Relaxed structures from a DFT study of MoOBr3 adsorbed on Si-terminated Mo3Si(110)

They can include metastable forms and reference structures, such as a clean host or a free molecule. Learned potentials proposed many of the starting structures, and made any amorphous part.

A slab (Br3Mo49OSi24), relaxed in rev-vdW-DF2 with the first 32 atoms held:
77
Lattice="11.9807 0 0 -3.9936 11.2955 0 0 0 22.5" pbc="T T F"
Si 5.99 0 6
Si 9.984 1.412 6
Si 1.997 2.824 6
Si 5.99 4.236 6
Si -1.997 5.648 6
Si 1.997 7.06 6
Si 5.99 8.472 6
Si -1.997 9.884 6
Mo 0.499 0.706 6.865
Mo 3.494 0.706 6.865
Mo -0.499 3.53 6.865
Mo 8.486 3.53 6.865
Mo 4.493 6.354 6.865
Mo 7.488 6.354 6.865
Mo 0.499 9.178 6.865
Mo 3.494 9.178 6.865
Mo 7.987 0.706 7.729
Mo 5.99 2.118 7.729
Mo 3.994 3.53 7.729
Mo 1.997 4.942 7.729
Mo 0 6.354 7.729
Mo -1.997 7.766 7.729
Mo 7.987 9.178 7.729
Mo 5.99 10.589 7.729
Mo 1.498 2.118 8.594
Mo 10.483 2.118 8.594
Mo 6.489 4.942 8.594
Mo 9.485 4.942 8.594
Mo 2.496 7.766 8.594
Mo 5.491 7.766 8.594
Mo -1.498 10.589 8.594
Mo 1.498 10.589 8.594
Si 11.976 0.009 9.449
Si 3.985 1.406 9.441
Si 7.987 2.818 9.445
Si 3.981 5.645 9.425
Si 7.982 7.059 9.435
Si 0.007 8.467 9.44
Si 3.984 9.876 9.432
Si -0.014 4.22 9.452
Mo 9.416 0.631 10.315
Mo 6.552 0.782 10.318
Mo 5.42 3.462 10.339
Mo 2.552 3.624 10.326
Mo 1.447 6.246 10.312
Mo -2.546 9.125 10.293
Mo -1.484 6.433 10.36
Mo 6.544 9.222 10.363
Mo 7.942 4.914 11.094
Mo 5.967 6.359 11.06
Mo 3.964 7.762 11.115
Mo 1.985 9.183 11.148
Mo 1.994 0.706 11.164
Mo 0.007 2.119 11.168
Mo 9.968 3.518 11.172
Mo 0 10.596 11.155
Mo 4.43 2.022 12.056
Mo 0.448 4.889 12.119
Mo 8.403 7.679 12.126
Mo -0.447 7.858 12.059
Mo 4.457 10.486 12.09
Mo 7.551 10.618 12.093
Mo 7.626 2.203 12.177
Mo 3.63 5.105 12.21
Si 6.062 0.068 12.686
Si 9.976 1.301 12.697
Si 2.075 2.929 12.699
Si 6.018 4.123 12.729
Si 1.933 7.011 12.675
Si -2.041 9.803 12.704
Si -1.939 5.629 12.761
Si 5.982 8.443 12.807
O 8.788 6.314 13.707
Mo 6.68 6.271 13.801
Br 7.508 3.028 14.746
Br 4.205 5.823 14.732
Br 7.038 7.213 16.071

A slab (Br3Mo49OSi24), relaxed in rev-vdW-DF2 with the first 32 atoms held:
77
Lattice="11.9807 0 0 -3.9936 11.2955 0 0 0 22.5" pbc="T T F"
Si 5.99 0 6
Si 9.984 1.412 6
Si 1.997 2.824 6
Si 5.99 4.236 6
Si -1.997 5.648 6
Si 1.997 7.06 6
Si 5.99 8.472 6
Si -1.997 9.884 6
Mo 0.499 0.706 6.865
Mo 3.494 0.706 6.865
Mo -0.499 3.53 6.865
Mo 8.486 3.53 6.865
Mo 4.493 6.354 6.865
Mo 7.488 6.354 6.865
Mo 0.499 9.178 6.865
Mo 3.494 9.178 6.865
Mo 7.987 0.706 7.729
Mo 5.99 2.118 7.729
Mo 3.994 3.53 7.729
Mo 1.997 4.942 7.729
Mo 0 6.354 7.729
Mo -1.997 7.766 7.729
Mo 7.987 9.178 7.729
Mo 5.99 10.589 7.729
Mo 1.498 2.118 8.594
Mo 10.483 2.118 8.594
Mo 6.489 4.942 8.594
Mo 9.485 4.942 8.594
Mo 2.496 7.766 8.594
Mo 5.491 7.766 8.594
Mo -1.498 10.589 8.594
Mo 1.498 10.589 8.594
Si 3.989 1.403 9.443
Si 7.981 2.82 9.431
Si 3.998 5.647 9.438
Si 7.989 7.047 9.427
Si 0.003 8.476 9.435
Si 3.987 9.886 9.44
Si -0.009 0.028 9.455
Si 0.002 4.219 9.453
Mo 9.428 0.659 10.334
Mo 6.563 0.803 10.338
Mo 5.45 3.427 10.309
Mo 1.437 6.276 10.306
Mo -2.55 9.083 10.31
Mo 6.561 9.251 10.31
Mo 2.507 3.624 10.359
Mo -1.416 6.386 10.358
Mo 1.986 0.674 11.126
Mo 9.959 3.547 11.082
Mo 7.948 4.938 11.103
Mo 5.985 6.364 11.146
Mo 3.995 7.765 11.146
Mo -0.009 2.114 11.231
Mo 1.99 9.174 11.16
Mo 0.013 10.586 11.154
Mo 4.485 2.02 12.103
Mo 3.526 5.019 12.118
Mo 8.463 7.678 12.097
Mo -0.439 7.824 12.082
Mo 4.421 10.467 12.059
Mo 7.567 10.597 12.117
Mo 7.658 2.296 12.254
Mo 0.387 4.882 12.305
Si 6.085 0.087 12.709
Si 5.923 4.194 12.66
Si 1.957 7.008 12.688
Si 6.052 8.519 12.687
Si -2.016 9.809 12.686
Si 9.921 1.128 12.781
Si 2.239 2.866 12.787
Si 9.934 5.675 12.776
O 0.546 2.91 13.16
Mo 10.499 3.359 13.673
Br 8.149 3.235 14.775
Br 11.016 1.055 15.116
Br 0.093 5 15.065

A slab (Br3Mo49OSi24), relaxed in rev-vdW-DF2 with the first 32 atoms held:
77
Lattice="11.9807 0 0 -3.9936 11.2955 0 0 0 22.5" pbc="T T F"
Si 5.99 0 6
Si 9.984 1.412 6
Si 1.997 2.824 6
Si 5.99 4.236 6
Si -1.997 5.648 6
Si 1.997 7.06 6
Si 5.99 8.472 6
Si -1.997 9.884 6
Mo 0.499 0.706 6.865
Mo 3.494 0.706 6.865
Mo -0.499 3.53 6.865
Mo 8.486 3.53 6.865
Mo 4.493 6.354 6.865
Mo 7.488 6.354 6.865
Mo 0.499 9.178 6.865
Mo 3.494 9.178 6.865
Mo 7.987 0.706 7.729
Mo 5.99 2.118 7.729
Mo 3.994 3.53 7.729
Mo 1.997 4.942 7.729
Mo 0 6.354 7.729
Mo -1.997 7.766 7.729
Mo 7.987 9.178 7.729
Mo 5.99 10.589 7.729
Mo 1.498 2.118 8.594
Mo 10.483 2.118 8.594
Mo 6.489 4.942 8.594
Mo 9.485 4.942 8.594
Mo 2.496 7.766 8.594
Mo 5.491 7.766 8.594
Mo -1.498 10.589 8.594
Mo 1.498 10.589 8.594
Si 0.014 0.009 9.437
Si 3.984 1.395 9.433
Si 7.994 2.839 9.433
Si -0.02 4.224 9.435
Si 4 5.658 9.437
Si 7.989 7.047 9.447
Si 3.987 9.872 9.436
Si -0.004 8.471 9.453
Mo 9.417 0.627 10.311
Mo 6.548 0.79 10.322
Mo 5.434 3.44 10.318
Mo 2.566 3.604 10.313
Mo 1.429 6.285 10.288
Mo -2.524 9.091 10.322
Mo 6.557 9.251 10.29
Mo -1.465 6.436 10.367
Mo 5.986 6.343 11.135
Mo 2.008 9.188 11.147
Mo 2 0.705 11.171
Mo 0.005 2.113 11.154
Mo 9.979 3.515 11.164
Mo 7.995 4.934 11.178
Mo 3.994 7.765 11.16
Mo -0.004 10.592 11.166
Mo 0.469 4.852 12.028
Mo 4.455 2.054 12.11
Mo 7.525 2.173 12.113
Mo 3.545 4.995 12.113
Mo 4.447 10.54 12.116
Mo 7.515 10.668 12.05
Mo 8.441 7.635 12.181
Mo -0.449 7.929 12.206
Si 1.971 6.952 12.646
Si 6.029 0.052 12.698
Si 9.931 1.343 12.684
Si 2.051 2.888 12.684
Si 5.948 4.177 12.694
Si 6.003 8.572 12.655
Si -2.088 9.849 12.73
Si -1.945 5.569 12.811
Mo -2.1 7.687 14.384
O -1.823 5.772 14.497
Br 7.394 7.19 14.791
Br 0.373 8.178 14.811
Br -2.515 10.063 15.371

A slab (Br3Mo49OSi24), relaxed in rev-vdW-DF2 with the first 32 atoms held:
77
Lattice="11.9807 0 0 -3.9936 11.2955 0 0 0 22.5" pbc="T T F"
Si 5.99 0 6
Si 9.984 1.412 6
Si 1.997 2.824 6
Si 5.99 4.236 6
Si -1.997 5.648 6
Si 1.997 7.06 6
Si 5.99 8.472 6
Si -1.997 9.884 6
Mo 0.499 0.706 6.865
Mo 3.494 0.706 6.865
Mo -0.499 3.53 6.865
Mo 8.486 3.53 6.865
Mo 4.493 6.354 6.865
Mo 7.488 6.354 6.865
Mo 0.499 9.178 6.865
Mo 3.494 9.178 6.865
Mo 7.987 0.706 7.729
Mo 5.99 2.118 7.729
Mo 3.994 3.53 7.729
Mo 1.997 4.942 7.729
Mo 0 6.354 7.729
Mo -1.997 7.766 7.729
Mo 7.987 9.178 7.729
Mo 5.99 10.589 7.729
Mo 1.498 2.118 8.594
Mo 10.483 2.118 8.594
Mo 6.489 4.942 8.594
Mo 9.485 4.942 8.594
Mo 2.496 7.766 8.594
Mo 5.491 7.766 8.594
Mo -1.498 10.589 8.594
Mo 1.498 10.589 8.594
Si 3.99 1.406 9.414
Si 8.001 2.828 9.434
Si -0.015 4.22 9.448
Si 3.984 5.662 9.425
Si 7.979 7.049 9.412
Si 0.003 8.469 9.468
Si 3.998 9.859 9.452
Si 7.983 11.29 9.452
Mo 9.451 0.603 10.324
Mo 6.558 0.784 10.319
Mo 5.429 3.429 10.315
Mo 2.556 3.618 10.32
Mo 1.42 6.286 10.319
Mo -1.467 6.438 10.326
Mo -2.526 9.121 10.287
Mo 6.563 9.236 10.37
Mo 2.019 0.746 11.147
Mo 5.951 6.297 11.09
Mo 0.028 10.621 11.136
Mo -0.006 2.108 11.171
Mo 9.978 3.524 11.175
Mo 7.972 4.911 11.153
Mo 3.982 7.744 11.185
Mo 1.998 9.178 11.173
Mo 8.397 7.612 12.037
Mo 4.454 2.064 12.11
Mo 7.529 2.166 12.115
Mo 0.419 4.871 12.089
Mo 3.53 5.003 12.119
Mo 4.442 10.5 12.118
Mo -0.494 7.876 12.234
Mo 7.609 10.719 12.21
Si -1.948 9.929 12.636
Si 6.037 0.058 12.698
Si 9.921 1.335 12.697
Si 2.031 2.904 12.691
Si 5.94 4.178 12.689
Si 1.913 6.978 12.687
Si -1.987 5.683 12.771
Si 5.956 8.508 12.75
O 7.096 7.788 13.798
Mo -2.904 8.301 14.25
Br -0.354 8.459 14.903
Br 7.907 10.511 14.927
Br 9.394 5.885 15.272

A slab (Br3Mo49OSi24), relaxed in rev-vdW-DF2 with the first 32 atoms held:
77
Lattice="11.9807 0 0 -3.9936 11.2955 0 0 0 22.5" pbc="T T F"
Si 5.99 0 6
Si 9.984 1.412 6
Si 1.997 2.824 6
Si 5.99 4.236 6
Si -1.997 5.648 6
Si 1.997 7.06 6
Si 5.99 8.472 6
Si -1.997 9.884 6
Mo 0.499 0.706 6.865
Mo 3.494 0.706 6.865
Mo -0.499 3.53 6.865
Mo 8.486 3.53 6.865
Mo 4.493 6.354 6.865
Mo 7.488 6.354 6.865
Mo 0.499 9.178 6.865
Mo 3.494 9.178 6.865
Mo 7.987 0.706 7.729
Mo 5.99 2.118 7.729
Mo 3.994 3.53 7.729
Mo 1.997 4.942 7.729
Mo 0 6.354 7.729
Mo -1.997 7.766 7.729
Mo 7.987 9.178 7.729
Mo 5.99 10.589 7.729
Mo 1.498 2.118 8.594
Mo 10.483 2.118 8.594
Mo 6.489 4.942 8.594
Mo 9.485 4.942 8.594
Mo 2.496 7.766 8.594
Mo 5.491 7.766 8.594
Mo -1.498 10.589 8.594
Mo 1.498 10.589 8.594
Si 0.019 0.012 9.436
Si 3.986 1.397 9.433
Si 7.997 2.841 9.433
Si -0.014 4.226 9.437
Si 4 5.66 9.436
Si -0.001 8.484 9.447
Si 3.987 9.873 9.436
Si 7.992 7.061 9.453
Mo 9.415 0.632 10.313
Mo 6.546 0.796 10.318
Mo 5.432 3.446 10.322
Mo 2.564 3.609 10.311
Mo 1.431 6.281 10.29
Mo -1.47 6.44 10.322
Mo 6.558 9.246 10.289
Mo -2.528 9.096 10.367
Mo 5.979 6.344 11.146
Mo 2.001 9.188 11.136
Mo 2.001 0.721 11.164
Mo -0.005 2.123 11.154
Mo 9.981 3.531 11.171
Mo 7.991 4.939 11.166
Mo 3.993 7.767 11.16
Mo -0.008 10.598 11.179
Mo 7.518 10.679 12.029
Mo 4.456 2.063 12.113
Mo 7.526 2.182 12.109
Mo 0.472 4.864 12.05
Mo 3.54 4.992 12.116
Mo 4.442 10.538 12.113
Mo 8.436 7.602 12.206
Mo -0.454 7.898 12.18
Si 6.016 8.579 12.646
Si 6.032 0.059 12.694
Si 9.93 1.348 12.684
Si 2.049 2.894 12.684
Si 5.952 4.184 12.698
Si -1.906 5.683 12.729
Si 1.984 6.96 12.655
Si -2.049 9.963 12.812
Mo -1.891 7.846 14.383
O -2.168 9.761 14.499
Br 7.616 7.355 14.809
Br 0.596 8.346 14.789
Br -1.473 5.466 15.367
